Relaxed structures: Fm-3m NaF(100) on Pnnm CaCl2(010)

8 cells of NaF(100) on 3 of CaCl2(010), with [011] along [100]; the film is strained by −3.4% and −3.5% in the plane and +1.3% along its normal. The learned potential PET-MAD placed the film on the substrate, for up to three pairs of terminations. DFT then relaxed up to 6 Å on each side of the interface, with the rest of the substrate held and the rest of the film rigid, and the same atoms of each slab alone.

The interface (18 Ca, 36 Cl, 64 F and 64 Na atoms), relaxed in r2SCAN+rVV10:
182
Lattice="0 6.2035 0 -12.4273 0 0 0 0 50.4" pbc="T T F"
Cl -12.422 4.192 6.7
Cl -8.28 4.192 6.7
Cl -4.138 4.192 6.7
Ca -10.353 3.147 7.986
Ca -6.211 3.147 7.986
Ca -2.068 3.147 7.986
Cl -12.423 1.544 8.941
Cl -8.281 1.544 8.941
Cl -4.138 1.544 8.941
Cl -10.354 4.706 10.189
Cl -6.212 4.706 10.189
Cl -2.07 4.706 10.189
Ca -8.285 0 11.18
Ca -4.142 0 11.18
Ca 0 0 11.18
Cl -10.356 1.423 12.253
Cl -6.214 1.423 12.253
Cl -2.071 1.423 12.253
Cl -8.285 4.525 13.327
Cl -4.142 4.525 13.327
Cl 0 4.525 13.327
Ca -10.356 3.102 14.408
Ca -6.214 3.102 14.408
Ca -2.071 3.102 14.408
Cl -8.285 1.679 15.488
Cl -4.142 1.679 15.488
Cl 0 1.679 15.488
Cl -10.356 4.78 16.563
Cl -6.214 4.78 16.563
Cl -2.071 4.78 16.563
Ca -8.285 0 17.643
Ca -4.142 0 17.643
Ca 0 0 17.643
Cl -10.356 1.423 18.724
Cl -6.214 1.423 18.724
Cl -2.071 1.423 18.724
Cl -8.285 4.525 19.798
Cl -4.142 4.525 19.798
Cl 0 4.525 19.798
Ca -10.356 3.049 20.935
Ca -6.25 3.103 20.852
Ca -2.034 3.103 20.852
Cl -4.142 1.581 21.65
Cl -8.247 1.544 21.804
Cl -0.036 1.544 21.804
Cl -10.354 4.746 23.122
Cl -6.269 4.565 23.173
Cl -2.014 4.564 23.174
Ca -4.141 6.181 23.717
Ca -12.413 0.047 24.156
Ca -8.296 0.048 24.156
Cl -10.355 1.731 24.644
Cl -6.077 1.395 24.873
Cl -2.204 1.393 24.874
F -12.027 5.594 26.294
F -8.678 5.594 26.294
Na -10.352 3.853 26.451
Na -10.352 0.932 27.215
Na -7.218 4.05 27.324
Na -1.059 4.051 27.323
Na -7.178 1.012 27.392
Na -1.099 1.012 27.392
F -11.9 2.532 27.411
F -8.804 2.531 27.41
Na -4.138 1.015 27.452
F -5.694 5.609 27.518
F -2.582 5.609 27.519
Na -4.138 4.068 27.6
F -5.681 2.563 27.675
F -2.595 2.563 27.675
F -10.352 0.877 29.543
Na -11.866 2.523 29.672
Na -8.837 2.522 29.671
F -7.302 0.936 29.75
F -0.974 0.936 29.751
F -4.138 0.957 29.85
F -10.352 4.09 29.837
F -7.285 4.082 29.757
F -0.991 4.083 29.758
Na -5.694 5.615 29.792
Na -2.581 5.615 29.792
Na -5.71 2.512 29.855
Na -2.566 2.512 29.855
F -4.138 4.071 29.894
Na -11.894 5.591 29.917
Na -8.809 5.591 29.917
Na -4.138 0.949 32.13
Na -10.351 0.966 32.131
Na -7.245 0.959 32.119
Na -1.03 0.959 32.119
F -11.897 2.494 32.078
F -8.805 2.495 32.078
F -5.7 2.504 32.144
F -2.574 2.504 32.144
Na -10.351 4.039 32.137
Na -7.251 4.05 32.115
Na -4.137 4.063 32.144
Na -1.024 4.05 32.115
F -11.891 5.614 32.145
F -8.811 5.614 32.145
F -5.71 5.608 32.128
F -2.565 5.608 32.128
F -10.351 0.954 34.446
F -7.244 0.954 34.446
F -4.137 0.954 34.446
F -1.03 0.954 34.446
Na -11.904 2.504 34.446
Na -8.797 2.504 34.446
Na -5.69 2.504 34.446
Na -2.583 2.504 34.446
F -10.351 4.055 34.446
F -7.244 4.055 34.446
F -4.137 4.055 34.446
F -1.03 4.055 34.446
Na -11.904 5.606 34.446
Na -8.797 5.606 34.446
Na -5.69 5.606 34.446
Na -2.583 5.606 34.446
Na -10.351 0.954 36.75
Na -7.244 0.954 36.75
Na -4.137 0.954 36.75
Na -1.03 0.954 36.75
F -11.904 2.504 36.75
F -8.797 2.504 36.75
F -5.69 2.504 36.75
F -2.583 2.504 36.75
Na -10.351 4.055 36.75
Na -7.244 4.055 36.75
Na -4.137 4.055 36.75
Na -1.03 4.055 36.75
F -11.904 5.606 36.75
F -8.797 5.606 36.75
F -5.69 5.606 36.75
F -2.583 5.606 36.75
F -10.351 0.954 39.053
F -7.244 0.954 39.053
F -4.137 0.954 39.053
F -1.03 0.954 39.053
Na -11.904 2.504 39.053
Na -8.797 2.504 39.053
Na -5.69 2.504 39.053
Na -2.583 2.504 39.053
F -10.351 4.055 39.053
F -7.244 4.055 39.053
F -4.137 4.055 39.053
F -1.03 4.055 39.053
Na -11.904 5.606 39.053
Na -8.797 5.606 39.053
Na -5.69 5.606 39.053
Na -2.583 5.606 39.053
Na -10.345 0.957 41.374
Na -7.238 0.957 41.374
Na -4.131 0.957 41.374
Na -1.024 0.957 41.374
F -11.896 2.508 41.365
F -8.789 2.508 41.365
F -5.683 2.508 41.365
F -2.576 2.508 41.365
Na -10.345 4.059 41.374
Na -7.238 4.059 41.374
Na -4.131 4.059 41.374
Na -1.024 4.059 41.374
F -11.896 5.61 41.365
F -8.789 5.61 41.365
F -5.683 5.61 41.365
F -2.576 5.61 41.365
F -10.348 0.952 43.716
F -7.242 0.952 43.716
F -4.135 0.952 43.716
F -1.028 0.952 43.716
Na -11.903 2.502 43.671
Na -8.796 2.502 43.671
Na -5.689 2.502 43.671
Na -2.583 2.502 43.671
F -10.348 4.053 43.716
F -7.242 4.053 43.716
F -4.135 4.053 43.716
F -1.028 4.053 43.716
Na -11.903 5.604 43.671
Na -8.796 5.604 43.671
Na -5.689 5.604 43.671
Na -2.583 5.604 43.671

The strained slab of Fm-3m NaF(100) alone (64 F and 64 Na atoms), relaxed in r2SCAN+rVV10:
128
Lattice="0 6.2035 0 -12.4273 0 0 0 0 30.24" pbc="T T F"
Na -10.349 0.941 7.028
Na -7.242 0.941 7.027
Na -4.135 0.94 7.028
Na -1.029 0.941 7.026
F -11.902 2.492 7.011
F -8.795 2.492 7.01
F -5.688 2.492 7.011
F -2.582 2.492 7.01
Na -10.349 4.043 7.025
Na -7.242 4.043 7.026
Na -4.135 4.043 7.028
Na -1.028 4.043 7.027
F -11.902 5.594 7.009
F -8.795 5.594 7.01
F -5.689 5.594 7.011
F -2.582 5.593 7.012
F -10.35 0.942 9.341
F -7.243 0.942 9.342
F -4.136 0.942 9.342
F -1.029 0.942 9.341
Na -11.904 2.493 9.338
Na -8.796 2.493 9.337
Na -5.69 2.493 9.338
Na -2.583 2.493 9.335
F -10.35 4.044 9.34
F -7.243 4.044 9.341
F -4.136 4.044 9.343
F -1.029 4.044 9.342
Na -11.903 5.595 9.335
Na -8.796 5.595 9.336
Na -5.689 5.595 9.336
Na -2.583 5.595 9.341
Na -10.35 0.943 11.66
Na -7.243 0.943 11.661
Na -4.136 0.944 11.659
Na -1.03 0.943 11.659
F -11.903 2.494 11.66
F -8.796 2.495 11.659
F -5.69 2.494 11.66
F -2.583 2.494 11.659
Na -10.351 4.045 11.657
Na -7.243 4.046 11.658
Na -4.137 4.045 11.661
Na -1.03 4.045 11.659
F -11.904 5.596 11.659
F -8.796 5.596 11.659
F -5.689 5.596 11.659
F -2.583 5.596 11.66
F -10.35 0.944 13.977
F -7.243 0.944 13.977
F -4.136 0.944 13.977
F -1.029 0.944 13.977
Na -11.903 2.495 13.977
Na -8.796 2.495 13.977
Na -5.69 2.495 13.977
Na -2.583 2.495 13.977
F -10.35 4.046 13.977
F -7.243 4.046 13.977
F -4.136 4.046 13.977
F -1.029 4.046 13.977
Na -11.903 5.597 13.977
Na -8.796 5.597 13.977
Na -5.69 5.597 13.977
Na -2.583 5.597 13.977
Na -10.35 0.944 16.281
Na -7.243 0.944 16.281
Na -4.136 0.944 16.281
Na -1.029 0.944 16.281
F -11.903 2.495 16.281
F -8.796 2.495 16.281
F -5.69 2.495 16.281
F -2.583 2.495 16.281
Na -10.35 4.046 16.281
Na -7.243 4.046 16.281
Na -4.136 4.046 16.281
Na -1.029 4.046 16.281
F -11.903 5.597 16.281
F -8.796 5.597 16.281
F -5.69 5.597 16.281
F -2.583 5.597 16.281
F -10.35 0.944 18.584
F -7.243 0.944 18.584
F -4.136 0.944 18.584
F -1.029 0.944 18.584
Na -11.903 2.495 18.584
Na -8.796 2.495 18.584
Na -5.69 2.495 18.584
Na -2.583 2.495 18.584
F -10.35 4.046 18.584
F -7.243 4.046 18.584
F -4.136 4.046 18.584
F -1.029 4.046 18.584
Na -11.903 5.597 18.584
Na -8.796 5.597 18.584
Na -5.69 5.597 18.584
Na -2.583 5.597 18.584
Na -10.344 0.948 20.905
Na -7.237 0.948 20.905
Na -4.13 0.948 20.905
Na -1.023 0.948 20.905
F -11.896 2.499 20.896
F -8.789 2.499 20.896
F -5.682 2.499 20.896
F -2.575 2.499 20.896
Na -10.344 4.049 20.905
Na -7.237 4.049 20.905
Na -4.13 4.049 20.905
Na -1.023 4.049 20.905
F -11.896 5.601 20.896
F -8.789 5.601 20.896
F -5.682 5.601 20.896
F -2.575 5.601 20.896
F -10.348 0.943 23.247
F -7.241 0.943 23.247
F -4.134 0.943 23.247
F -1.027 0.943 23.247
Na -11.902 2.493 23.202
Na -8.795 2.493 23.202
Na -5.689 2.493 23.202
Na -2.582 2.493 23.202
F -10.348 4.044 23.247
F -7.241 4.044 23.247
F -4.134 4.044 23.247
F -1.027 4.044 23.247
Na -11.902 5.594 23.202
Na -8.795 5.594 23.202
Na -5.689 5.594 23.202
Na -2.582 5.594 23.202
